Relaxed surfaces of Hf3GaN (Cmcm)

Miller indices refer to the conventional cell with roughly a = 3.3 Å, b = 11.3 Å, c = 8.8 Å. A slab's termination, or an adsorbate's site, needn't be the most stable one. Unless it was free, the lattice is the bulk crystal's, which may come from another functional.

A (130) slab (6 Ga, 18 Hf and 6 N atoms), relaxed in RPBE:
30
Lattice="7.62 0 0 0 8.8176 0 0 0 21.2433" pbc="T T F"
Ga 2.129 6.613 7.369
Hf 7.493 4.794 7.842
Hf 7.493 8.432 7.842
Hf 4.935 6.613 7.984
Ga 0.992 2.204 8.068
N 5.391 0.023 8.159
N 5.391 4.386 8.159
Hf 3.27 0.471 8.479
Hf 3.27 3.938 8.479
Hf 5.845 2.204 8.718
Ga 7.537 6.613 9.879
Hf 2.708 6.613 10.178
N 3.141 0 10.622
N 3.141 4.409 10.622
Hf 5.378 4.904 10.552
Hf 5.378 8.322 10.552
Hf 0.904 0.495 10.691
Hf 0.904 3.913 10.691
Hf 3.573 2.204 11.065
Ga 6.365 2.204 11.365
Hf 0.437 6.613 12.525
Hf 3.012 4.879 12.764
Hf 3.012 8.347 12.764
N 0.89 4.431 13.085
N 0.89 8.795 13.085
Ga 5.29 6.613 13.175
Hf 1.346 2.204 13.26
Hf 6.408 0.386 13.401
Hf 6.408 4.023 13.401
Ga 4.152 2.204 13.874

A (130) slab with CO added as an adsorbate (1 C, 6 Ga, 18 Hf, 6 N and 1 O atoms), relaxed in RPBE with the first 16 atoms held:
32
Lattice="7.62 0 0 0 8.8176 0 0 0 21.2433" pbc="T T F"
Ga 2.129 6.613 6.119
Hf 7.493 4.794 6.592
Hf 7.493 8.432 6.592
Hf 4.935 6.613 6.734
Ga 0.992 2.204 6.818
N 5.391 0.023 6.909
N 5.391 4.386 6.909
Hf 3.27 0.471 7.229
Hf 3.27 3.938 7.229
Hf 5.845 2.204 7.468
Ga 7.537 6.613 8.629
Hf 2.708 6.613 8.928
Hf 5.378 4.904 9.302
Hf 5.378 8.322 9.302
N 3.141 0 9.372
N 3.141 4.409 9.372
Hf 0.912 0.502 9.439
Hf 0.911 3.911 9.447
Hf 3.604 2.204 9.792
Ga 6.385 2.223 10.111
Hf 0.432 6.621 11.275
Hf 3.003 4.858 11.521
Hf 3.007 8.36 11.517
N 0.886 4.44 11.805
N 0.9 8.765 11.814
Ga 5.275 6.613 11.893
Hf 1.255 2.18 12.063
Hf 6.403 0.403 12.238
Hf 6.416 4.071 12.277
Ga 4.037 2.133 12.624
C 6.753 2.089 13.458
O 6.936 3.151 14.183
